Relaxed point defects in BiS2 (C2/m)

Each is one defect in a periodic cell, named by the atoms that it adds and removes. Nearby atoms may have rearranged, and its site needn't be the most stable one. Unless it was free, the lattice is the bulk crystal's, which may come from another functional.

One Bi vacancy (Bi15S32, charge +3), relaxed in r2SCAN+rVV10:
47
Lattice="-7.9187 -6.0326 -0.0326 0.9392 -6.0326 9.0508 -6.9795 4.0217 9.0182" pbc="T T T"
S -6.913 -4.008 3.111
Bi -8.862 -5.954 3.497
S -4.446 -6.025 4.139
S -4.36 -2.135 4.219
S -10.407 -3.992 4.795
S -2.46 -1.917 4.918
Bi -5.939 -0.056 5.435
Bi -5.927 -8.085 5.459
Bi -5.968 -4.104 5.552
S -7.906 -1.987 5.845
S -7.872 -6.098 5.911
S 0.096 -4.087 6.1
S -3.588 -4.105 7.538
Bi -9.502 -0.336 7.527
S -3.557 0.116 7.55
S -3.466 -8.104 7.676
Bi -1.825 -6.067 7.784
S -11.421 -1.997 7.773
Bi -9.651 -7.995 7.933
Bi -9.69 -3.96 8.073
S -6.609 1.462 8.506
S -6.196 -6.864 8.637
S -6.055 -2.002 8.577
S -6.221 -9.192 8.676
S -7.902 -1.988 9.43
S -7.922 -6.322 9.524
S -7.945 -9.66 9.561
S -8.005 2.245 9.661
Bi -4.552 -3.894 10.039
Bi -4.538 0.091 10.046
S -9.41 0.864 10.226
S -10.74 -8.032 10.398
Bi -4.096 -7.89 10.365
S -2.541 -5.782 10.419
S -10.463 -4.272 10.526
S -6.004 -6.069 12.072
S -14.034 -4.135 12.101
S -6.07 -1.999 12.161
Bi -7.925 -8.121 12.389
Bi -8.044 -4.056 12.426
Bi -7.929 0 12.762
S -11.438 -6.09 13.163
S -3.462 -4.049 13.175
S -9.492 -6.06 13.754
S -9.538 -2.176 13.894
Bi -4.923 -2.095 14.544
S -6.938 -4.087 14.881
